Relaxed structures: I4/mmm Ca4P2O(001) on Pm-3m BaSnO3(100)

4 cells of Ca4P2O(001) on 5 of BaSnO3(100), with [100] along [012]; the film is strained by +2.8% and +2.8% in the plane and −1.2% along its normal. The learned potential PET-MAD placed the film on the substrate, for up to three pairs of terminations. DFT then relaxed up to 6 Å on each side of the interface, with the rest of the substrate held and the rest of the film rigid, and the same atoms of each slab alone.

The interface (25 Ba, 48 Ca, 87 O, 24 P and 25 Sn atoms), relaxed in r2SCAN+rVV10:
209
Lattice="4.1233 8.2465 0 -8.2465 4.1233 0 0 0 53.76" pbc="T T F"
O -2.065 2.06 6.533
O -6.188 6.183 6.533
O -2.065 6.183 6.533
O 2.059 6.183 6.533
O -2.065 10.307 6.533
Ba -8.245 4.122 6.657
Ba -4.122 4.122 6.657
Ba 0.001 4.122 6.657
Ba -4.122 8.245 6.657
Ba 0.001 8.245 6.657
Sn -2.063 2.059 8.572
O 0 2.06 8.594
O -6.184 4.122 8.594
O -2.061 4.122 8.594
Sn -6.186 6.183 8.572
O -4.123 6.183 8.594
Sn -2.063 6.183 8.572
O 0 6.183 8.594
Sn 2.061 6.183 8.572
O -6.184 8.245 8.594
O -2.061 8.245 8.594
O 2.062 8.245 8.594
O -4.123 10.307 8.594
Sn -2.063 10.306 8.572
O 0 10.307 8.594
O -2.063 2.062 10.643
O -6.186 6.185 10.643
O -2.063 6.185 10.643
O 2.061 6.185 10.643
O -2.063 10.309 10.643
Ba -4.126 4.12 10.672
Ba -0.003 4.12 10.672
Ba -4.126 8.244 10.672
Ba -0.002 8.244 10.672
Ba 4.121 8.244 10.672
O -4.123 2.062 12.706
Sn -2.062 2.062 12.706
O 0 2.062 12.706
O -6.185 4.123 12.706
O -2.062 4.123 12.706
O 2.062 4.123 12.706
Sn -6.185 6.185 12.706
O -4.123 6.185 12.706
Sn -2.062 6.185 12.706
O 0 6.185 12.706
Sn 2.062 6.185 12.706
O -2.062 8.247 12.706
O 2.062 8.246 12.706
O -4.123 10.308 12.706
Sn -2.062 10.308 12.706
Ba 0 0 14.768
O -2.062 2.062 14.768
Ba -4.123 4.123 14.768
Ba 0 4.123 14.768
O -6.185 6.185 14.768
O -2.062 6.185 14.768
O 2.062 6.185 14.768
Ba -4.123 8.246 14.768
Ba 0 8.246 14.768
O -2.062 10.308 14.768
O -4.123 2.062 16.83
Sn -2.062 2.062 16.83
O 0 2.062 16.83
O -6.185 4.123 16.83
O -2.062 4.123 16.83
O 2.062 4.123 16.83
Sn -6.185 6.185 16.83
O -4.123 6.185 16.83
Sn -2.062 6.185 16.83
O 0 6.185 16.83
Sn 2.062 6.185 16.83
O -2.062 8.247 16.83
O 2.062 8.246 16.83
O -4.123 10.308 16.83
Sn -2.062 10.308 16.83
Ba 0 0 18.891
O -2.062 2.062 18.891
Ba -4.123 4.123 18.891
Ba 0 4.123 18.891
O -6.185 6.185 18.891
O -2.062 6.185 18.891
O 2.062 6.185 18.891
Ba -4.123 8.246 18.891
Ba 0 8.246 18.891
O -2.062 10.308 18.891
O 0.003 6.171 20.946
Sn 2.064 6.182 20.905
O -6.183 8.245 20.943
O 2.051 8.251 20.909
O -4.116 10.303 20.899
O -4.141 2.081 20.964
Sn -2.074 2.055 20.974
O -0.003 2.069 20.976
O -6.203 4.138 20.961
O -2.056 4.109 20.976
Sn -6.181 6.198 20.971
O -4.114 6.185 20.961
Sn -2.048 6.168 20.97
O -2.046 8.247 20.967
Sn -2.074 10.321 20.959
O 2.14 6.234 22.899
Ba -0.035 8.289 22.941
Ba 0.017 0.052 22.953
Ba -4.15 4.141 23.029
Ba -0.044 4.056 23.022
O -2.044 6.161 23.044
Ba -4.065 8.193 22.952
O -2.071 1.981 23.061
O -6.18 6.227 23.062
O -2.128 10.334 23.054
Sn 2.044 6.174 24.862
O 0.058 6.33 24.884
O -0.007 1.939 25.046
O -2.301 4.04 24.982
O -5.978 8.335 24.996
O -6.129 4.195 25.133
O -4.057 6.214 25.095
O -2.097 8.25 25.122
O -0.057 10.216 25.091
Sn -2.08 2.057 25.235
Sn -1.985 6.046 25.179
Sn -6.176 6.29 25.213
O 2.062 8.157 25.19
O -4.203 10.396 25.168
Sn -2.097 10.373 25.155
Ca 0.008 0.14 26.538
Ca -3.969 8.213 26.498
Ca -0.149 8.21 26.467
Ca -4.128 4.173 26.821
P -1.568 5.888 27.692
P -2.399 1.531 27.811
P -5.812 6.498 27.752
P -2.47 10.531 27.754
Ca 1.207 3.988 29.843
Ca -1.902 3.279 29.919
Ca -3.221 6.25 29.934
Ca -0.77 10.191 29.947
Ca -6.216 4.953 30.001
Ca -0.056 7.041 29.976
Ca 2.988 8.333 30.024
Ca -3.966 9.396 30.031
O 2.114 6.153 30.139
O -4.065 4.097 30.17
O 0.05 2.038 30.289
O -2.005 8.223 30.296
P -0.982 5.131 31.927
P -5.105 7.192 31.927
P 1.08 9.254 31.927
P -3.043 11.316 31.927
Ca 0.047 2.039 32.49
Ca -4.076 4.1 32.49
Ca 2.109 6.162 32.49
Ca -2.014 8.224 32.49
Ca -0.984 5.132 34.776
Ca -5.107 7.194 34.776
Ca 1.078 9.255 34.776
Ca -3.046 11.317 34.776
P 0.047 2.036 35.34
P -4.077 4.098 35.34
P 2.108 6.16 35.34
P -2.015 8.221 35.34
Ca -2.014 3.069 37.342
Ca 1.077 4.1 37.342
Ca -6.137 5.131 37.342
O -0.984 5.132 37.34
Ca -3.046 6.162 37.342
O -5.107 7.194 37.34
Ca 0.048 7.193 37.342
Ca 3.139 8.223 37.342
Ca -4.076 9.254 37.342
O 1.077 9.255 37.34
Ca -0.984 10.285 37.342
O -3.046 11.317 37.34
P 0.049 2.038 39.344
P -4.074 4.1 39.344
P 2.111 6.162 39.344
P -2.013 8.223 39.344
Ca -0.984 5.131 39.908
Ca -5.107 7.193 39.908
Ca 1.078 9.255 39.908
Ca -3.045 11.316 39.908
Ca 0.047 2.039 42.193
Ca -4.077 4.101 42.193
Ca 2.108 6.163 42.193
Ca -2.015 8.225 42.193
P -0.984 5.129 42.757
P -5.107 7.191 42.757
P 1.077 9.252 42.757
P -3.046 11.314 42.757
O 0.046 2.037 44.819
Ca -2.017 3.069 44.777
O -4.077 4.099 44.819
Ca 1.077 4.099 44.776
Ca -6.14 5.13 44.777
Ca -3.046 6.161 44.776
O 2.108 6.161 44.819
Ca 0.045 7.192 44.777
O -2.016 8.222 44.819
Ca 3.139 8.222 44.776
Ca -4.078 9.254 44.777
Ca -0.985 10.284 44.776
P -0.986 5.125 46.796
P -5.11 7.187 46.796
P 1.075 9.249 46.796
P -3.048 11.31 46.796
Ca 0.047 2.046 47.235
Ca -4.077 4.108 47.235
Ca 2.108 6.17 47.235
Ca -2.015 8.231 47.235

The strained slab of I4/mmm Ca4P2O(001) alone (48 Ca, 12 O and 24 P atoms), relaxed in r2SCAN+rVV10:
84
Lattice="4.1233 8.2465 0 -8.2465 4.1233 0 0 0 33.6" pbc="T T F"
Ca -0.094 2.039 6.904
Ca -3.965 4.127 6.904
Ca 2.236 6.167 6.904
Ca -2.139 8.231 6.904
P -1.029 5.11 7.344
P -5.072 7.224 7.345
P 1.11 9.287 7.344
P -3.092 11.293 7.344
O 0.038 2.046 9.321
O -4.083 4.107 9.317
Ca 1.054 4.112 9.334
Ca -6.139 5.15 9.318
O 2.104 6.166 9.318
Ca 0.048 7.212 9.312
O -2.019 8.231 9.316
Ca -1.002 10.299 9.337
Ca -2.031 3.063 9.41
Ca -3.041 6.164 9.389
Ca 3.145 8.222 9.39
Ca -4.089 9.245 9.415
P -0.988 5.136 11.388
P -5.111 7.198 11.388
P 1.074 9.26 11.388
P -3.049 11.321 11.388
Ca 0.041 2.045 11.952
Ca -4.082 4.106 11.952
Ca 2.103 6.168 11.952
Ca -2.02 8.229 11.952
Ca -0.99 5.138 14.237
Ca -5.113 7.199 14.237
Ca 1.072 9.261 14.237
Ca -3.051 11.323 14.237
P 0.041 2.042 14.801
P -4.082 4.104 14.801
P 2.103 6.165 14.801
P -2.021 8.227 14.801
Ca -2.02 3.075 16.803
Ca 1.072 4.106 16.803
Ca -6.143 5.137 16.803
O -0.99 5.138 16.802
Ca -3.052 6.168 16.803
O -5.113 7.199 16.802
Ca 0.042 7.198 16.803
Ca 3.133 8.229 16.803
Ca -4.081 9.26 16.803
O 1.072 9.261 16.802
Ca -0.99 10.291 16.803
O -3.052 11.323 16.802
P 0.043 2.044 18.805
P -4.08 4.106 18.805
P 2.105 6.167 18.805
P -2.018 8.229 18.805
Ca -0.989 5.137 19.369
Ca -5.113 7.199 19.369
Ca 1.072 9.26 19.369
Ca -3.051 11.322 19.369
Ca 0.041 2.045 21.654
Ca -4.082 4.107 21.654
Ca 2.103 6.168 21.654
Ca -2.021 8.23 21.654
P -0.99 5.135 22.218
P -5.113 7.196 22.218
P 1.072 9.258 22.218
P -3.052 11.319 22.218
Ca -2.022 3.074 24.238
Ca 1.072 4.105 24.237
Ca -6.146 5.136 24.238
Ca -3.052 6.167 24.237
Ca 0.039 7.198 24.238
Ca 3.133 8.228 24.237
Ca -4.084 9.259 24.238
Ca -0.99 10.29 24.237
O 0.04 2.043 24.28
O -4.083 4.105 24.28
O 2.102 6.166 24.28
O -2.021 8.228 24.28
P -0.992 5.131 26.257
P -5.115 7.193 26.257
P 1.07 9.255 26.257
P -3.054 11.316 26.257
Ca 0.041 2.052 26.696
Ca -4.082 4.114 26.696
Ca 2.103 6.175 26.696
Ca -2.021 8.237 26.696

The interface (25 Ba, 48 Ca, 87 O, 24 P and 25 Sn atoms), relaxed in r2SCAN+rVV10:
209
Lattice="4.1233 8.2465 0 -8.2465 4.1233 0 0 0 56" pbc="T T F"
Sn -2.063 2.06 7.589
O -0.001 2.059 7.571
O -6.182 4.122 7.571
O -2.059 4.122 7.571
Sn -6.187 6.184 7.589
O -4.124 6.182 7.571
Sn -2.063 6.184 7.589
O -0.001 6.182 7.571
Sn 2.06 6.184 7.589
O -6.182 8.245 7.571
O -2.059 8.245 7.571
O 2.064 8.245 7.571
O -4.124 10.306 7.571
Sn -2.063 10.307 7.589
O -0.001 10.306 7.571
O -2.062 2.061 9.615
Ba -4.125 4.12 9.562
Ba -0.002 4.12 9.562
O -6.185 6.184 9.615
O -2.062 6.184 9.615
O 2.062 6.184 9.615
Ba -4.125 8.243 9.562
Ba -0.002 8.243 9.562
Ba 4.122 8.243 9.562
O -2.062 10.307 9.615
O -4.123 2.061 11.671
Sn -2.061 2.06 11.677
O 0.001 2.061 11.671
O -6.183 4.122 11.672
O -2.059 4.122 11.672
Sn -6.184 6.183 11.677
O -4.123 6.184 11.671
Sn -2.061 6.183 11.677
O 0.001 6.184 11.671
Sn 2.062 6.183 11.677
O -6.183 8.245 11.672
O -2.059 8.245 11.672
O 2.064 8.245 11.672
O -4.122 10.308 11.671
Sn -2.061 10.306 11.677
Ba 0 0 13.732
O -2.062 2.062 13.732
Ba -4.123 4.123 13.732
Ba 0 4.123 13.732
O -6.185 6.185 13.732
O -2.062 6.185 13.732
O 2.062 6.185 13.732
Ba -4.123 8.246 13.732
Ba 0 8.246 13.732
O -2.062 10.308 13.732
O -4.123 2.062 15.793
Sn -2.062 2.062 15.793
O 0 2.062 15.793
O -6.185 4.123 15.793
O -2.062 4.123 15.793
O 2.062 4.123 15.793
Sn -6.185 6.185 15.793
O -4.123 6.185 15.793
Sn -2.062 6.185 15.793
O 0 6.185 15.793
Sn 2.062 6.185 15.793
O -2.062 8.247 15.793
O 2.062 8.246 15.793
O -4.123 10.308 15.793
Sn -2.062 10.308 15.793
Ba 0 0 17.855
O -2.062 2.062 17.855
Ba -4.123 4.123 17.855
Ba 0 4.123 17.855
O -6.185 6.185 17.855
O -2.062 6.185 17.855
O 2.062 6.185 17.855
Ba -4.123 8.246 17.855
Ba 0 8.246 17.855
O -2.062 10.308 17.855
O -4.123 2.062 19.917
Sn -2.062 2.062 19.917
O 0 2.062 19.917
O -6.185 4.123 19.917
O -2.062 4.123 19.917
O 2.062 4.123 19.917
Sn -6.185 6.185 19.917
O -4.123 6.185 19.917
Sn -2.062 6.185 19.917
O 0 6.185 19.917
Sn 2.062 6.185 19.917
O -2.062 8.247 19.917
O 2.062 8.246 19.917
O -4.123 10.308 19.917
Sn -2.062 10.308 19.917
O -2.059 2.056 21.946
Ba -4.14 4.135 21.948
Ba 0.015 4.14 21.95
Ba -4.121 8.243 21.942
O -6.166 6.167 21.995
O -2.044 6.204 21.992
O 2.046 6.167 21.995
Ba -0.012 8.228 21.951
O -2.079 10.322 21.992
Ba -4.105 12.355 21.952
Sn -2.061 2.066 23.95
O -2.05 4.144 23.946
O 0.02 2.05 23.964
O 2.048 4.16 24.048
O -4.164 6.164 24.048
O -2.053 8.196 24.038
O 2.062 8.228 23.972
O -4.078 10.31 24.037
O -0.019 10.308 23.955
Sn -6.199 6.214 24.082
Sn -2.092 6.166 24.081
Sn 2.106 6.196 24.081
Sn -2.047 10.262 24.078
O -6.186 4.115 24.196
O 0.008 6.187 24.199
O -2.071 2.081 25.914
Ba -4.127 8.233 25.91
Ba 0.02 0.2 26.013
Ba -4.171 3.937 25.985
Ba -0.166 4.152 25.995
Ba 0.224 8.212 26.001
O -2.278 6.007 26.176
O 2.302 6.343 26.177
O -6.345 6.392 26.182
O -1.891 10.06 26.169
Ca -2.631 5.673 28.406
Ca 2.683 6.649 28.439
Ca -1.577 9.657 28.383
Ca -6.662 6.724 28.457
P -1.961 1.811 28.968
P -6.086 4.052 29.058
P 0.052 6.019 29.06
P -4.065 8.172 29.11
Ca -3.999 2.976 30.939
Ca -0.955 3.927 30.932
Ca 0.022 0.87 30.969
Ca 1.067 8.165 30.984
O 1.136 2.912 31.069
O -2.974 5.065 31.082
O 3.102 7.045 31.112
O -1.007 9.206 31.125
Ca 2.077 4.995 31.164
Ca -5.056 6.007 31.163
Ca -1.943 7.118 31.174
Ca -3.061 10.221 31.18
P -1.997 1.933 33.06
P -6.12 3.995 33.06
P 0.065 6.056 33.06
P -4.059 8.118 33.06
Ca 1.093 2.965 33.624
Ca -3.03 5.026 33.624
Ca 3.155 7.088 33.624
Ca -0.968 9.149 33.624
Ca -1.999 1.934 35.909
Ca -6.123 3.996 35.909
Ca 0.062 6.058 35.909
Ca -4.061 8.119 35.909
P 1.093 2.962 36.473
P -3.03 5.024 36.473
P 3.155 7.085 36.473
P -0.969 9.147 36.473
Ca 0.062 0.903 38.475
O -2 1.934 38.474
Ca -4.061 2.964 38.475
O -6.123 3.996 38.474
Ca -0.968 3.995 38.476
Ca 2.124 5.026 38.475
Ca -5.091 6.057 38.476
O 0.062 6.058 38.474
Ca -2 7.088 38.475
O -4.061 8.119 38.474
Ca 1.094 8.118 38.476
Ca -3.029 10.18 38.476
P 1.095 2.964 40.477
P -3.028 5.026 40.477
P 3.157 7.087 40.477
P -0.966 9.149 40.477
Ca -1.999 1.934 41.041
Ca -6.122 3.995 41.041
Ca 0.063 6.057 41.041
Ca -4.061 8.119 41.041
Ca 1.093 2.965 43.327
Ca -3.03 5.027 43.327
Ca 3.155 7.088 43.327
Ca -0.968 9.15 43.327
P -2 1.931 43.891
P -6.123 3.993 43.891
P 0.062 6.055 43.891
P -4.061 8.116 43.891
Ca 0.062 0.902 45.909
Ca -4.061 2.963 45.909
Ca -0.97 3.994 45.91
Ca 2.124 5.025 45.909
Ca -5.093 6.056 45.91
Ca -2 7.087 45.909
Ca 1.091 8.118 45.91
Ca -3.032 10.179 45.91
O 1.093 2.963 45.953
O -3.031 5.025 45.953
O 3.154 7.086 45.953
O -0.969 9.148 45.953
P -2.002 1.928 47.929
P -6.125 3.99 47.929
P 0.06 6.051 47.929
P -4.063 8.113 47.929
Ca 1.093 2.972 48.369
Ca -3.03 5.034 48.369
Ca 3.155 7.095 48.369
Ca -0.969 9.157 48.369
